Relaxed structures: F-43m ZnTe(110) on Pca21 HfO2(110)

3 cells of ZnTe(110) on 2 of HfO2(110), with [1-1-2] along [1-10]; the film is strained by −2.9% and −4.4% in the plane and +2.9% along its normal. The learned potential PET-MAD placed the film on the substrate, for up to three pairs of terminations. DFT then relaxed up to 6 Å on each side of the interface, with the rest of the substrate held and the rest of the film rigid, and the same atoms of each slab alone.

The interface (40 Hf, 80 O, 27 Te and 27 Zn atoms), relaxed in r2SCAN+rVV10:
174
Lattice="0 7.2403 0 -10.0742 0 0 0 0 50.4" pbc="T T F"
O -6.673 0.472 6.804
O -1.636 0.472 6.804
O -8.86 3.314 6.772
O -3.823 3.314 6.772
O -6.254 3.242 6.948
O -1.217 3.242 6.948
Hf -5.096 1.577 7.249
Hf -0.059 1.577 7.249
Hf -10.042 4.904 7.215
Hf -5.005 4.904 7.215
O -9.226 6.813 7.295
O -4.189 6.813 7.295
O -6.809 5.319 8.107
O -1.772 5.319 8.107
Hf -7.547 3.36 8.525
Hf -2.51 3.36 8.525
Hf -7.533 7.155 8.548
Hf -2.496 7.155 8.548
O -8.802 1.675 8.874
O -3.765 1.675 8.874
O -6.259 1.631 8.983
O -1.222 1.631 8.983
O -9.323 4.509 8.975
O -4.286 4.509 8.975
O -8.816 6.786 10.349
O -3.778 6.786 10.349
O -6.851 3.944 10.396
O -1.814 3.944 10.396
O -6.296 6.698 10.49
O -1.259 6.698 10.49
Hf -10.053 1.244 10.662
Hf -5.016 1.244 10.662
Hf -5.059 5.037 10.808
Hf -0.022 5.037 10.808
O -9.371 3.073 11.258
O -4.334 3.073 11.258
O -6.862 1.577 11.702
O -1.824 1.577 11.702
Hf -7.553 6.875 12.208
Hf -2.515 6.875 12.208
Hf -7.553 3.377 12.336
Hf -2.515 3.377 12.336
O -8.813 5.201 12.481
O -3.776 5.201 12.481
O -9.38 0.687 12.556
O -4.343 0.687 12.556
O -6.295 5.086 12.591
O -1.258 5.086 12.591
O -6.862 0.195 14.032
O -1.824 0.195 14.032
O -8.813 3.036 13.997
O -3.776 3.036 13.997
O -6.295 2.921 14.107
O -1.258 2.921 14.107
Hf -10.071 4.745 14.253
Hf -5.034 4.745 14.253
Hf -10.071 1.247 14.38
Hf -5.034 1.247 14.38
O -9.38 6.545 14.887
O -4.343 6.545 14.887
O -6.862 5.05 15.319
O -1.824 5.05 15.319
Hf -7.553 3.107 15.825
Hf -2.515 3.107 15.825
Hf -7.553 6.85 15.953
Hf -2.515 6.85 15.953
O -8.813 1.434 16.098
O -3.776 1.434 16.098
O -6.295 1.319 16.209
O -1.258 1.319 16.209
O -9.38 4.16 16.173
O -4.343 4.16 16.173
O -6.862 3.668 17.649
O -1.824 3.668 17.649
O -8.813 6.509 17.614
O -3.776 6.509 17.614
O -6.295 6.394 17.724
O -1.258 6.394 17.724
Hf -10.071 0.978 17.87
Hf -5.034 0.978 17.87
Hf -10.071 4.721 17.998
Hf -5.034 4.721 17.998
O -9.379 2.789 18.519
O -4.339 2.764 18.473
O -1.844 1.261 18.904
O -6.829 1.297 18.975
Hf -7.539 6.58 19.442
Hf -2.552 6.576 19.438
Hf -2.514 3.074 19.51
Hf -7.563 3.076 19.589
O -3.775 4.876 19.689
O -8.82 4.955 19.687
O -4.374 0.362 19.843
O -9.29 0.488 19.8
O -1.266 4.809 19.821
O -6.288 4.712 19.879
O -1.209 2.645 21.195
O -3.74 2.679 21.171
O -1.693 7.076 21.212
O -8.8 2.976 21.319
O -6.848 6.993 21.302
O -6.29 2.539 21.523
Hf -0.062 4.541 21.481
Hf -9.985 1.039 21.647
Hf -4.985 4.376 21.562
Hf -5.09 0.805 21.753
O -4.145 6.139 22.09
O -9.427 6.295 22.1
O -1.704 4.694 22.711
Hf -2.493 2.707 22.837
O -6.652 4.769 22.773
O -8.498 1.185 23.012
Hf -7.617 2.965 23.139
Hf -2.415 6.689 23.059
O -3.667 1.061 23.209
Hf -7.679 6.486 23.174
O -1.19 1.135 23.352
O -4.172 3.728 23.358
O -6.092 0.325 23.699
O -9.138 4.138 23.669
Zn -4.21 3.977 25.235
Zn -9.716 4.667 25.483
Zn -6.291 0.319 25.681
Te -2.236 5.401 25.789
Te -8.94 7.13 25.845
Te -6.342 2.893 25.856
Te -2.501 1.654 27.677
Zn -10.032 1.242 27.947
Te -5.649 6.326 27.905
Te -9.295 3.742 27.952
Zn -3.062 6.438 28.099
Zn -6.765 3.999 28.202
Zn -3.12 2.551 30.032
Zn -6.553 0.232 30.108
Te -9.136 0.201 30.154
Te -5.736 2.685 30.169
Zn -9.971 5.002 30.151
Te -2.447 5.073 30.19
Zn -9.924 1.418 32.348
Te -2.428 1.469 32.349
Zn -6.566 3.831 32.348
Te -9.144 3.882 32.349
Zn -3.208 6.244 32.348
Te -5.786 6.296 32.349
Zn -6.566 0.211 34.562
Te -9.144 0.262 34.562
Zn -3.208 2.624 34.562
Te -5.786 2.676 34.562
Zn -9.924 5.038 34.562
Te -2.428 5.089 34.562
Zn -9.924 1.418 36.776
Te -2.428 1.469 36.776
Zn -6.566 3.831 36.776
Te -9.144 3.882 36.776
Zn -3.208 6.244 36.776
Te -5.786 6.296 36.776
Zn -6.583 0.228 38.946
Zn -3.224 2.641 38.946
Zn -9.941 5.055 38.946
Te -9.165 0.287 39.02
Te -5.807 2.7 39.02
Te -2.449 5.114 39.02
Te -2.436 1.47 41.145
Te -9.153 3.883 41.145
Te -5.795 6.297 41.145
Zn -9.92 1.396 41.31
Zn -6.562 3.81 41.31
Zn -3.204 6.223 41.31
Zn -6.862 0.618 42.868
Zn -3.503 3.031 42.868
Zn -0.145 5.445 42.868
Te -9.27 0.429 43.656
Te -5.912 2.842 43.656
Te -2.554 5.256 43.656

The strained slab of F-43m ZnTe(110) alone (27 Te and 27 Zn atoms), relaxed in r2SCAN+rVV10:
54
Lattice="0 7.2403 0 -10.0742 0 0 0 0 32" pbc="T T F"
Te -9.246 0.417 6.908
Te -5.888 2.83 6.908
Te -2.53 5.244 6.908
Zn -6.839 0.609 7.694
Zn -3.481 3.022 7.694
Zn -0.123 5.436 7.694
Zn -9.899 1.385 9.252
Zn -6.541 3.798 9.252
Zn -3.183 6.212 9.252
Te -2.416 1.458 9.418
Te -9.132 3.871 9.418
Te -5.774 6.284 9.418
Te -9.146 0.277 11.544
Te -5.787 2.69 11.544
Te -2.429 5.104 11.544
Zn -6.564 0.22 11.613
Zn -3.205 2.633 11.613
Zn -9.922 5.046 11.613
Zn -9.908 1.409 13.785
Te -2.412 1.46 13.785
Zn -6.55 3.822 13.785
Te -9.128 3.874 13.785
Zn -3.192 6.236 13.785
Te -5.77 6.287 13.785
Zn -6.55 0.202 15.999
Te -9.128 0.254 15.999
Zn -3.192 2.616 15.999
Te -5.77 2.667 15.999
Zn -9.908 5.029 15.999
Te -2.412 5.081 15.999
Zn -9.908 1.409 18.212
Te -2.412 1.46 18.213
Zn -6.55 3.822 18.212
Te -9.128 3.874 18.213
Zn -3.192 6.236 18.212
Te -5.77 6.287 18.213
Zn -6.566 0.219 20.383
Zn -3.208 2.633 20.383
Zn -9.924 5.046 20.383
Te -9.148 0.278 20.456
Te -5.79 2.692 20.456
Te -2.432 5.105 20.456
Te -2.42 1.461 22.582
Te -9.136 3.875 22.582
Te -5.778 6.288 22.582
Zn -9.903 1.388 22.746
Zn -6.545 3.801 22.746
Zn -3.187 6.214 22.746
Zn -6.845 0.609 24.304
Zn -3.487 3.023 24.304
Zn -0.129 5.436 24.304
Te -9.253 0.42 25.092
Te -5.895 2.833 25.092
Te -2.537 5.247 25.092

The interface (40 Hf, 80 O, 27 Te and 27 Zn atoms), relaxed in r2SCAN+rVV10:
174
Lattice="0 7.2403 0 -10.0742 0 0 0 0 51.2" pbc="T T F"
O -7.279 5.448 6.707
O -2.242 5.448 6.707
Hf -7.733 3.586 7.474
Hf -2.696 3.586 7.474
O -8.729 1.646 7.595
O -6.272 1.599 7.592
O -3.692 1.646 7.595
O -1.235 1.599 7.592
Hf -7.48 7.216 7.641
Hf -2.443 7.216 7.641
O -9.501 4.338 7.753
O -4.464 4.338 7.753
O -8.838 6.777 9.095
O -3.801 6.777 9.095
Hf -10.068 1.331 9.217
Hf -5.031 1.331 9.217
O -6.934 4.017 9.179
O -1.897 4.017 9.179
O -6.289 6.713 9.248
O -1.252 6.713 9.248
Hf -10.07 5.002 9.535
Hf -5.033 5.002 9.535
O -9.409 3.06 10.056
O -4.372 3.06 10.056
O -6.886 1.602 10.411
O -1.849 1.602 10.411
Hf -7.582 6.926 10.993
Hf -2.545 6.926 10.993
Hf -7.568 3.368 11.124
Hf -2.531 3.368 11.124
O -8.808 5.207 11.247
O -3.771 5.207 11.247
O -9.385 0.696 11.3
O -4.348 0.696 11.3
O -6.296 5.075 11.349
O -1.259 5.075 11.349
O -6.862 0.195 12.797
O -1.824 0.195 12.797
O -8.813 3.036 12.762
O -3.776 3.036 12.762
O -6.295 2.921 12.872
O -1.258 2.921 12.872
Hf -10.071 4.745 13.018
Hf -5.034 4.745 13.018
Hf -10.071 1.247 13.146
Hf -5.034 1.247 13.146
O -9.38 6.545 13.652
O -4.343 6.545 13.652
O -6.862 5.05 14.084
O -1.824 5.05 14.084
Hf -7.553 3.107 14.59
Hf -2.515 3.107 14.59
Hf -7.553 6.85 14.718
Hf -2.515 6.85 14.718
O -8.813 1.434 14.864
O -3.776 1.434 14.864
O -9.38 4.16 14.938
O -4.343 4.16 14.938
O -6.295 1.319 14.974
O -1.258 1.319 14.974
O -6.862 3.668 16.414
O -1.824 3.668 16.414
O -8.813 6.509 16.379
O -3.776 6.509 16.379
O -6.295 6.394 16.489
O -1.258 6.394 16.489
Hf -10.071 0.978 16.635
Hf -5.034 0.978 16.635
Hf -10.071 4.721 16.763
Hf -5.034 4.721 16.763
O -9.38 2.778 17.269
O -4.343 2.778 17.269
O -6.862 1.283 17.701
O -1.824 1.283 17.701
Hf -7.553 6.581 18.207
Hf -2.515 6.581 18.207
Hf -7.553 3.083 18.335
Hf -2.515 3.083 18.335
O -8.813 4.907 18.481
O -3.776 4.907 18.481
O -9.38 0.393 18.556
O -4.343 0.393 18.556
O -6.295 4.792 18.591
O -1.258 4.792 18.591
O -3.781 2.722 19.974
O -8.8 2.757 20.031
O -6.905 7.129 20.047
O -1.808 7.167 20.02
O -6.307 2.637 20.127
O -1.237 2.618 20.08
Hf -5.03 4.431 20.23
Hf -0.004 4.45 20.245
Hf -5.077 0.926 20.367
Hf -10.056 0.96 20.367
O -9.403 6.244 20.917
O -4.378 6.233 20.857
O -1.872 4.749 21.201
O -6.813 4.763 21.438
Hf -2.512 2.826 21.816
Hf -7.506 2.814 21.914
Hf -2.502 6.536 21.942
O -3.781 1.124 22.1
Hf -7.596 6.541 22.078
O -6.33 1.018 22.224
O -1.267 1.091 22.227
O -8.826 1.151 22.162
O -9.398 3.843 22.247
O -4.384 3.758 22.152
O -3.82 6.099 23.484
O -1.24 6.173 23.514
O -1.947 3.536 23.558
Hf -0.001 0.568 23.745
O -6.697 3.252 23.698
O -8.85 6.213 23.683
Hf -4.931 0.49 23.754
Hf -5.194 4.535 23.78
O -6.298 6.185 23.784
Hf -0.23 4.372 23.921
O -9.904 2.422 24.728
O -3.981 1.034 25.304
Te -3.995 4.403 26.431
Te -7.129 1.482 26.46
Te -0.645 6.519 26.542
Zn -3.245 7.022 26.509
Zn -9.675 1.826 26.599
Zn -6.388 3.798 27.147
Te -0.639 3.008 28.691
Zn -3.239 3.097 28.705
Zn -6.534 0.605 28.803
Zn -9.958 5.497 28.826
Te -3.963 0.634 28.878
Te -7.377 5.381 28.894
Te -7.363 1.775 31.004
Zn -9.947 1.904 30.969
Te -3.959 4.232 30.979
Zn -3.191 6.701 31.045
Te -0.621 6.655 31.031
Zn -6.542 4.225 31.074
Te -3.986 0.606 33.229
Zn -6.564 0.658 33.229
Te -0.628 3.02 33.229
Zn -3.206 3.071 33.229
Te -7.344 5.433 33.229
Zn -9.923 5.485 33.229
Te -7.344 1.813 35.443
Zn -9.923 1.864 35.443
Te -3.986 4.226 35.443
Zn -6.564 4.278 35.443
Te -0.628 6.64 35.443
Zn -3.206 6.691 35.443
Te -3.986 0.606 37.657
Zn -6.564 0.658 37.656
Te -0.628 3.02 37.657
Zn -3.206 3.071 37.656
Te -7.344 5.433 37.657
Zn -9.923 5.485 37.656
Zn -9.906 1.847 39.827
Zn -6.548 4.261 39.827
Zn -3.19 6.674 39.827
Te -7.324 1.788 39.9
Te -3.966 4.202 39.9
Te -0.608 6.615 39.9
Te -3.978 0.605 42.026
Te -0.62 3.019 42.026
Te -7.336 5.432 42.026
Zn -6.569 0.679 42.19
Zn -3.211 3.092 42.19
Zn -9.927 5.506 42.19
Zn -9.627 1.458 43.748
Zn -6.269 3.871 43.748
Zn -2.911 6.284 43.748
Te -7.219 1.647 44.536
Te -3.861 4.06 44.536
Te -0.503 6.474 44.536
